Relaxed surfaces of CdCaMg3Cu20Zn15 (R3m)

Miller indices refer to the conventional cell with roughly a = 8.4 Å, c = 25.9 Å. A slab's termination, or an adsorbate's site, needn't be the most stable one. Unless it was free, the lattice is the bulk crystal's, which may come from another functional.

A (01-15) slab (3 Ca, 3 Cd, 60 Cu, 9 Mg and 45 Zn atoms), relaxed in r2SCAN with the first 40 atoms held:
120
Lattice="8.4393 0 0 4.2197 14.9288 0 0 0 25.7411" pbc="T T F"
Cu 4.22 4.592 11.739
Cu 4.22 7.444 11.735
Zn 2.112 0.051 11.835
Zn 6.328 0.051 11.835
Cu 4.22 1.491 11.763
Cu 8.439 1.517 11.812
Zn 2.077 3.051 11.824
Zn 6.362 3.051 11.824
Zn 2.101 6.011 11.829
Zn 6.338 6.011 11.829
Zn 6.304 8.995 11.844
Zn 10.575 8.995 11.844
Cu 4.22 10.547 11.821
Zn 6.344 11.992 11.848
Zn 10.535 11.992 11.848
Cu 4.22 13.472 11.816
Cu 8.439 4.563 11.883
Cu 8.439 7.46 11.941
Cu 8.439 10.573 11.938
Cu 8.439 13.48 11.858
Mg 8.439 0.005 13.879
Cu 2.017 1.479 13.944
Cu 6.422 1.479 13.944
Zn 8.439 3.042 13.933
Zn 4.22 6.05 13.931
Cd 4.22 8.96 13.875
Zn 8.439 9.03 13.946
Zn 4.22 11.996 13.95
Cu 6.323 13.474 13.918
Cu 10.556 13.474 13.918
Zn 4.22 0.023 13.97
Ca 4.22 3.048 13.959
Cu 2.019 4.607 13.962
Cu 6.42 4.607 13.962
Mg 8.439 6.05 13.983
Cu 6.37 7.509 13.974
Cu 10.509 7.509 13.974
Cu 6.345 10.52 13.955
Cu 10.534 10.52 13.955
Mg 8.439 12.038 14.006
Cu 8.439 7.3 7.447
Cu 8.439 10.71 7.424
Zn 6.364 9.011 7.502
Zn 10.515 9.011 7.502
Zn 2.15 0.039 7.619
Zn 6.29 0.039 7.619
Cu 4.22 1.756 7.643
Zn 2.029 3.038 7.638
Zn 6.41 3.038 7.638
Cu 4.22 4.329 7.593
Cu 8.439 4.684 7.647
Zn 2.159 6.012 7.639
Zn 6.281 6.012 7.639
Zn 6.265 11.999 7.639
Zn 10.614 11.999 7.639
Cu 8.439 13.275 7.584
Cu 4.22 13.651 7.629
Cu 8.439 1.38 7.67
Cu 4.22 7.693 7.664
Cu 4.22 10.345 7.676
Cd 4.22 0.017 9.593
Mg 4.22 5.948 9.556
Ca 8.439 9.011 9.579
Mg 4.22 12.059 9.629
Mg 8.439 3.047 9.672
Zn 8.439 0.053 9.785
Cu 2.096 1.553 9.772
Cu 6.343 1.553 9.772
Zn 4.22 3.041 9.788
Cu 2.109 4.513 9.779
Cu 6.331 4.513 9.779
Zn 8.439 6.006 9.78
Cu 2.223 7.45 9.793
Cu 6.216 7.45 9.793
Zn 4.22 9.024 9.791
Cu 6.227 10.574 9.804
Cu 10.652 10.574 9.804
Zn 8.439 11.999 9.765
Cu 6.309 13.48 9.807
Cu 10.57 13.48 9.807
Zn 2.061 0.041 15.909
Zn 6.378 0.041 15.909
Zn 6.248 9.009 15.928
Zn 10.63 9.009 15.928
Cu 8.439 1.588 16.03
Zn 2.122 3.012 16.015
Zn 6.317 3.012 16.015
Zn 2.055 6.028 15.99
Zn 6.385 6.028 15.99
Zn 6.384 12.023 15.993
Zn 10.494 12.023 15.993
Cu 8.439 4.446 16.093
Cu 4.22 7.366 16.13
Cu 8.439 10.36 16.135
Cu 8.439 7.676 16.151
Cu 4.22 10.699 16.214
Cu 4.22 13.364 16.188
Cu 8.439 13.623 16.188
Cu 4.22 1.33 16.308
Cu 4.22 4.716 16.267
Cu 6.336 7.549 17.915
Cu 10.543 7.549 17.915
Cu 6.359 10.437 17.883
Cu 10.519 10.437 17.883
Cu 6.356 13.589 17.908
Cu 10.523 13.589 17.908
Cu 2.13 1.459 17.951
Cu 6.309 1.459 17.951
Cu 2.117 4.552 17.957
Cu 6.322 4.552 17.957
Zn 8.439 0.081 18.126
Zn 4.22 3.039 18.139
Zn 8.439 6.04 18.115
Zn 4.22 8.98 18.083
Zn 8.439 11.988 18.14
Cd 8.439 3.008 18.444
Mg 4.22 6.076 18.59
Mg 8.439 9.01 18.614
Mg 4.22 0.006 18.706
Ca 4.22 12.005 19.091

A (01-15) slab (3 Ca, 3 Cd, 60 Cu, 9 Mg and 45 Zn atoms), relaxed in r2SCAN with the first 40 atoms held:
120
Lattice="8.4393 0 0 4.2197 14.9288 0 0 0 25.7616" pbc="T T F"
Mg 4.22 5.969 11.739
Cd 8.439 14.923 11.735
Zn 8.439 0.065 11.807
Cu 2.094 1.555 11.816
Cu 6.345 1.555 11.816
Zn 4.22 3.031 11.81
Cu 2.116 4.509 11.779
Cu 6.323 4.509 11.779
Zn 8.439 5.987 11.83
Cu 2.203 7.442 11.805
Cu 6.237 7.442 11.805
Zn 4.22 9.005 11.793
Ca 8.439 9.011 11.819
Cu 6.239 10.571 11.823
Cu 10.64 10.571 11.823
Mg 4.22 12.014 11.843
Zn 8.439 12.014 11.791
Cu 6.289 13.472 11.835
Cu 10.59 13.472 11.835
Mg 8.439 3.073 11.866
Cu 4.22 1.491 13.848
Cu 4.22 4.592 13.824
Cu 4.22 7.444 13.821
Zn 2.112 0.051 13.921
Zn 6.328 0.051 13.921
Cu 8.439 1.517 13.898
Zn 2.077 3.051 13.91
Zn 6.362 3.051 13.91
Zn 2.101 6.011 13.915
Zn 6.338 6.011 13.915
Zn 6.304 8.995 13.93
Zn 10.575 8.995 13.93
Cu 4.22 10.547 13.907
Zn 6.344 11.992 13.934
Zn 10.535 11.992 13.934
Cu 4.22 13.472 13.901
Cu 8.439 13.48 13.944
Cu 8.439 4.563 13.969
Cu 8.439 7.46 14.026
Cu 8.439 10.573 14.023
Ca 8.439 0.035 6.661
Mg 8.439 12.025 7.042
Mg 4.22 3.035 7.133
Cd 8.439 5.97 7.144
Mg 4.22 9.012 7.306
Zn 4.22 0.06 7.616
Zn 4.22 6.008 7.635
Zn 8.439 9.001 7.621
Zn 4.22 11.958 7.63
Zn 8.439 3.062 7.65
Cu 2.115 4.504 7.822
Cu 6.324 4.504 7.822
Cu 6.347 7.463 7.805
Cu 10.532 7.463 7.805
Cu 6.349 10.577 7.815
Cu 10.53 10.577 7.815
Cu 2.139 1.622 7.863
Cu 6.3 1.622 7.863
Cu 6.354 13.372 7.851
Cu 10.524 13.372 7.851
Cu 8.439 7.334 9.547
Cu 8.439 10.708 9.463
Cu 8.439 13.322 9.533
Cu 8.439 1.381 9.566
Cu 4.22 1.703 9.598
Cu 4.22 4.355 9.569
Cu 4.22 7.595 9.616
Cu 4.22 13.614 9.573
Cu 8.439 4.65 9.667
Zn 6.334 9.012 9.731
Zn 10.545 9.012 9.731
Cu 4.22 10.418 9.659
Zn 2.149 0.029 9.751
Zn 6.29 0.029 9.751
Zn 2.023 3.042 9.822
Zn 6.416 3.042 9.822
Zn 2.173 6.001 9.787
Zn 6.267 6.001 9.787
Zn 6.273 11.991 9.847
Zn 10.606 11.991 9.847
Cu 2.007 1.483 15.946
Cu 6.433 1.483 15.946
Zn 8.439 3.024 15.944
Zn 4.22 0.034 16.01
Cu 2.004 4.593 15.972
Cu 6.435 4.593 15.972
Zn 4.22 6.022 15.971
Cu 6.354 7.497 15.968
Cu 10.525 7.497 15.968
Zn 8.439 9.021 15.973
Cu 6.345 10.526 15.999
Cu 10.534 10.526 15.999
Zn 4.22 12.01 15.953
Cu 6.332 13.469 15.953
Cu 10.546 13.469 15.953
Cd 4.22 8.984 16.058
Mg 4.22 14.905 16.092
Ca 4.22 3.038 16.198
Mg 8.439 6.068 16.189
Mg 8.439 12.028 16.155
Zn 2.053 0.039 18.092
Zn 6.387 0.039 18.092
Cu 8.439 1.671 18.051
Cu 8.439 4.32 18.084
Zn 2.051 6.028 18.131
Zn 6.389 6.028 18.131
Cu 4.22 7.329 18.121
Cu 8.439 7.708 18.138
Zn 6.27 9.004 18.116
Zn 10.609 9.004 18.116
Cu 8.439 10.343 18.093
Cu 4.22 10.707 18.074
Zn 6.396 12.016 18.132
Zn 10.482 12.016 18.132
Cu 4.22 13.322 18.113
Cu 8.439 13.65 18.16
Cu 4.22 1.325 18.339
Zn 2.141 3.008 18.264
Zn 6.298 3.008 18.264
Cu 4.22 4.753 18.33

A (11-20) slab (3 Ca, 3 Cd, 60 Cu, 9 Mg and 45 Zn atoms), relaxed in r2SCAN with the first 40 atoms held:
120
Lattice="9.911 0 0 2.7249 12.729 0 0 0 25.6621" pbc="T T F"
Cu 5.943 1.896 11.732
Cu 3.105 3.213 11.73
Zn 3.624 0.625 11.79
Cu 8.572 0.67 11.782
Zn 0.915 1.914 11.824
Zn 8.128 3.199 11.837
Cu 10.351 4.441 11.816
Zn 5.416 4.474 11.797
Zn 2.71 5.732 11.831
Cu 7.695 5.733 11.838
Zn 7.233 8.279 11.821
Zn 4.535 9.564 11.808
Cu 6.758 10.805 11.829
Zn 11.734 10.838 11.849
Cu 4.102 12.097 11.807
Zn 9.028 12.097 11.814
Cu 4.979 7.034 11.863
Zn 9.942 6.99 11.855
Cu 2.35 8.26 11.914
Cu 9.423 9.578 11.916
Cu 2.187 1.234 13.932
Zn 7.235 1.252 13.932
Ca 4.531 2.558 13.932
Cu 9.479 2.574 13.932
Zn 1.799 3.857 13.932
Cu 6.883 3.886 13.932
Mg 9.09 5.132 13.932
Cu 4.069 5.215 13.932
Cu 1.423 6.399 13.932
Zn 6.344 6.36 13.932
Cu 8.549 7.633 13.932
Mg 3.664 7.664 13.932
Cu 5.86 8.904 13.932
Zn 10.832 8.901 13.932
Mg 8.062 10.147 13.932
Cu 3.217 10.156 13.932
Cu 10.284 11.401 13.932
Zn 5.435 11.464 13.932
Cu 7.706 12.62 13.932
Cd 12.567 12.69 13.932
Cu 2.44 8.12 7.408
Cu 9.222 9.52 7.438
Zn 11.683 10.729 7.438
Zn 9.931 6.953 7.529
Zn 3.566 0.508 7.616
Cu 8.715 0.494 7.641
Zn 0.906 1.889 7.638
Cu 5.674 1.909 7.641
Zn 8.047 3.058 7.574
Zn 5.391 4.426 7.646
Cu 10.149 4.434 7.629
Zn 2.614 5.598 7.593
Cu 4.733 6.996 7.599
Zn 7.107 8.165 7.609
Cu 6.892 10.686 7.629
Cu 3.278 3.029 7.659
Cu 7.81 5.568 7.666
Zn 4.537 9.535 7.672
Cu 3.904 12.089 7.676
Zn 9.068 12.051 7.673
Mg 7.22 1.292 9.581
Mg 1.76 3.751 9.593
Cd 6.231 6.314 9.646
Ca 10.841 8.91 9.555
Mg 5.49 11.464 9.643
Cu 4.989 0.033 9.749
Cu 3.944 5.065 9.747
Zn 0.034 0.044 9.786
Cu 2.28 1.258 9.761
Zn 4.528 2.56 9.789
Cu 9.424 2.565 9.778
Cu 6.834 3.792 9.765
Zn 9.05 5.114 9.792
Cu 1.401 6.24 9.802
Cu 8.478 7.595 9.75
Zn 3.627 7.651 9.764
Cu 5.905 8.926 9.797
Zn 8.141 10.219 9.765
Cu 3.257 10.293 9.784
Cu 10.432 11.582 9.821
Zn 3.569 0.573 15.899
Zn 8.098 3.154 15.895
Zn 2.747 5.699 15.882
Zn 7.212 8.278 15.866
Zn 11.688 10.745 15.855
Zn 0.816 1.762 16.014
Zn 9.891 6.868 16.024
Zn 4.464 9.395 16.03
Zn 8.935 11.924 16.019
Zn 5.382 4.344 16.094
Cu 10.418 4.294 16.127
Cu 7.576 5.694 16.066
Cu 5.079 6.878 16.068
Cu 6.574 10.777 16.116
Cu 4.109 11.925 16.117
Cu 8.39 0.577 16.158
Cu 2.899 3.174 16.245
Cu 2.094 8.234 16.173
Cu 9.577 9.36 16.179
Cu 6.024 1.711 16.259
Cu 2.282 1.077 17.911
Cu 9.257 2.442 17.913
Cu 1.465 6.079 17.88
Cu 8.318 7.544 17.872
Cu 5.949 8.692 17.927
Cu 2.969 10.093 17.874
Cu 10.444 11.241 17.879
Cu 7.483 12.667 17.922
Cu 6.865 3.572 17.973
Cu 3.835 4.975 17.97
Zn 4.47 2.469 18.104
Zn 9.008 5.04 18.132
Zn 3.624 7.544 18.067
Zn 8.073 10.153 18.062
Zn 12.6 12.642 18.127
Cd 6.201 6.091 18.5
Mg 5.299 11.227 18.486
Mg 7.143 0.987 18.608
Mg 1.639 3.566 18.622
Ca 10.694 8.601 19.101

A (0001) slab (2 Ca, 2 Cd, 40 Cu, 6 Mg and 30 Zn atoms), relaxed in r2SCAN with the first 40 atoms held:
80
Lattice="8.4393 0 0 -4.2197 7.3087 0 0 0 32.104" pbc="T T F"
Zn 0 2.434 11.772
Mg 4.22 2.436 11.841
Zn -2.112 6.092 11.772
Zn 2.112 6.092 11.772
Cu 0 0 12.545
Cu -2.103 3.658 12.6
Cu 2.103 3.658 12.6
Cu 0 7.301 12.6
Mg 0 4.872 13.412
Zn 2.143 1.237 13.497
Zn 6.297 1.237 13.497
Zn 4.22 4.835 13.497
Cu 0 2.544 14.317
Cu -2.017 6.037 14.317
Cu 2.017 6.037 14.317
Cu 4.22 2.436 14.418
Ca 0 0 15.237
Zn 4.22 0.01 15.212
Zn 2.119 3.649 15.212
Zn 6.321 3.649 15.212
Cu 0 4.872 15.963
Cu 2.201 1.271 16.141
Cu 6.239 1.271 16.141
Cu 4.22 4.767 16.141
Zn 0 2.466 16.949
Zn -2.084 6.076 16.949
Zn 2.084 6.076 16.949
Mg 4.22 2.436 16.992
Cu 4.22 0.047 17.828
Cu 2.15 3.631 17.828
Cu 6.289 3.631 17.828
Cu 0 0 17.938
Cd 0 4.872 18.586
Zn 2.096 1.21 18.685
Zn 6.344 1.21 18.685
Zn 4.22 4.889 18.685
Cu 4.22 2.436 19.514
Cu 0 2.418 19.553
Cu -2.125 6.1 19.553
Cu 2.125 6.1 19.553
Mg 0 4.872 7.758
Cu 4.22 0.165 7.877
Cu 2.253 3.572 7.877
Cu 6.186 3.572 7.877
Zn 2.066 1.193 8.424
Zn 6.374 1.193 8.424
Zn 4.22 4.923 8.424
Cu 4.22 2.436 9.04
Cu 0 2.615 9.106
Cu -1.955 6.001 9.106
Cu 1.955 6.001 9.106
Cd 0 0 9.75
Zn 4.22 0.01 10.218
Zn 2.118 3.649 10.218
Zn 6.321 3.649 10.218
Cu 0 4.872 10.732
Cu 2.07 1.195 10.988
Cu 6.37 1.195 10.988
Cu 4.22 4.919 10.988
Zn -2.065 3.68 20.382
Zn 2.065 3.68 20.382
Zn 0 7.257 20.382
Mg 0 0 20.51
Cu 2.12 1.224 21.126
Cu 6.32 1.224 21.126
Cu 4.22 4.861 21.126
Cu 0 4.872 21.534
Mg 4.22 2.436 21.964
Zn 0 2.396 22.253
Zn -2.145 6.111 22.253
Zn 2.145 6.111 22.253
Cu 4.22 0.019 22.889
Cu 2.127 3.645 22.889
Cu 6.313 3.645 22.889
Cu 0 0 23.111
Zn 2.125 1.227 23.643
Zn 6.314 1.227 23.643
Zn 4.22 4.855 23.643
Cu 4.22 2.436 24.335
Ca 0 4.872 24.434

A (01-12) slab (2 Ca, 2 Cd, 40 Cu, 6 Mg and 30 Zn atoms), relaxed in r2SCAN with the first 28 atoms held:
80
Lattice="8.4393 0 0 0 9.911 0 0 0 27.749" pbc="T T F"
Cu 4.22 1.388 11.851
Cd 4.22 6.249 11.922
Cu 0 1.423 11.994
Zn 0 6.344 11.956
Zn 2.077 0.031 12.585
Zn 6.362 0.031 12.585
Cu 2.069 4.979 12.63
Cu 6.37 4.979 12.63
Zn 4.22 3.642 13.213
Cu 0 8.549 13.229
Cu 4.22 8.504 13.195
Mg 0 3.664 13.259
Cu 2.019 2.35 13.856
Cu 6.42 2.35 13.856
Zn 2.112 7.233 13.874
Zn 6.328 7.233 13.874
Zn 0 0.921 14.497
Ca 4.22 0.938 14.518
Cu 0 5.86 14.5
Cu 4.22 5.886 14.535
Zn 2.124 4.535 15.16
Zn 6.315 4.535 15.16
Cu 2.017 9.423 15.174
Cu 6.422 9.423 15.174
Mg 0 8.062 15.743
Cu 0 3.217 15.751
Cu 4.22 3.29 15.846
Zn 4.22 8.117 15.817
Ca 8.42 4.708 7.668
Zn 6.672 0.703 7.924
Cu 0.339 9.331 8.27
Zn 4.418 4.586 8.485
Cu 4.607 9.205 8.474
Zn 6.694 7.959 8.639
Mg 4.188 1.817 8.737
Zn 2.363 8.087 8.935
Cu 6.427 3.085 9.004
Cu 2.155 3.281 9.147
Zn 0.126 1.826 9.325
Cu 4.517 6.92 9.349
Cu 0.227 6.848 9.548
Cu 2.186 0.546 9.893
Zn 2.307 5.562 9.91
Zn 6.469 5.45 10.01
Cu 6.12 0.568 10.253
Cu 0.138 4.146 10.557
Mg 8.437 9.148 10.709
Cu 4.22 3.801 10.76
Zn 4.114 9.042 10.828
Cu 6.333 7.727 11.276
Zn 6.403 2.773 11.42
Cu 2.036 7.666 11.433
Zn 2.088 2.642 11.454
Cu 6.288 6.738 16.255
Zn 6.356 1.899 16.413
Zn 2.11 1.836 16.461
Cu 2.058 6.699 16.45
Zn 8.307 5.462 16.93
Cu 8.431 0.469 16.994
Mg 4.238 5.518 17.121
Cu 4.28 0.443 17.338
Cu 1.956 4.193 17.513
Zn 6.326 8.863 17.485
Zn 2.196 8.986 17.509
Cu 6.352 4.071 17.839
Zn 4.344 2.683 18.415
Cu 0.192 7.621 18.504
Cd 0.011 2.671 18.643
Cu 4.337 7.767 18.705
Cu 6.39 1.071 18.754
Zn 6.461 6.359 18.845
Cu 2.26 1.227 18.924
Zn 2.362 6.318 19.134
Cu 0.218 5.195 19.294
Cu 4.487 4.967 19.505
Zn 0.13 0.069 19.55
Zn 2.367 3.654 19.827
Cu 6.56 8.636 19.819
Cu 2.161 8.659 19.846
Mg 4.338 0.203 20.094
